Relaxed structures: P63/mmc Ru(10-11) on 4H SiC(11-20)

4 cells of Ru(10-11) on 1 of SiC(11-20), with [1-210] along [1-100]; the film is strained by +3.4% and −1.4% in the plane and −0.6% along its normal. The learned potential PET-MAD placed the film on the substrate, for up to three pairs of terminations. DFT then relaxed up to 6 Å on each side of the interface, with the rest of the substrate held and the rest of the film rigid, and the same atoms of each slab alone.

The strained slab of P63/mmc Ru(10-11) alone (Ru48), relaxed in r2SCAN+rVV10:
48
Lattice="5.3243 0 0 0 10.0628 0 0 0 24" pbc="T T F"
Ru 2.002 1.231 6.861
Ru 4.663 1.231 6.861
Ru 0.67 6.263 6.861
Ru 3.332 6.263 6.861
Ru 0.671 3.5 7.145
Ru 3.333 3.5 7.145
Ru 2.002 8.532 7.145
Ru 4.664 8.531 7.145
Ru 0.67 0.064 8.767
Ru 3.333 0.064 8.767
Ru 2.001 5.095 8.767
Ru 4.664 5.095 8.767
Ru 2.002 2.372 9.086
Ru 4.664 2.372 9.086
Ru 0.67 7.403 9.086
Ru 3.333 7.403 9.086
Ru 0.67 3.883 10.824
Ru 3.333 3.884 10.824
Ru 2.002 8.915 10.824
Ru 4.664 8.915 10.824
Ru 0.67 1.167 11.165
Ru 3.333 1.167 11.165
Ru 2.002 6.198 11.165
Ru 4.664 6.198 11.165
Ru 2.002 2.698 12.839
Ru 4.664 2.698 12.839
Ru 0.67 7.729 12.839
Ru 3.333 7.729 12.839
Ru 0.67 5.012 13.167
Ru 3.333 5.012 13.167
Ru 2.002 10.043 13.167
Ru 4.664 10.043 13.167
Ru 0.67 1.505 14.909
Ru 3.333 1.505 14.909
Ru 2.002 6.537 14.909
Ru 4.664 6.537 14.909
Ru 2 3.816 15.219
Ru 4.662 3.816 15.219
Ru 0.668 8.848 15.219
Ru 3.331 8.848 15.219
Ru 2.002 0.395 16.865
Ru 4.664 0.395 16.865
Ru 0.67 5.426 16.865
Ru 3.333 5.426 16.865
Ru 0.67 2.665 17.148
Ru 3.332 2.665 17.148
Ru 2.001 7.696 17.148
Ru 4.663 7.696 17.148
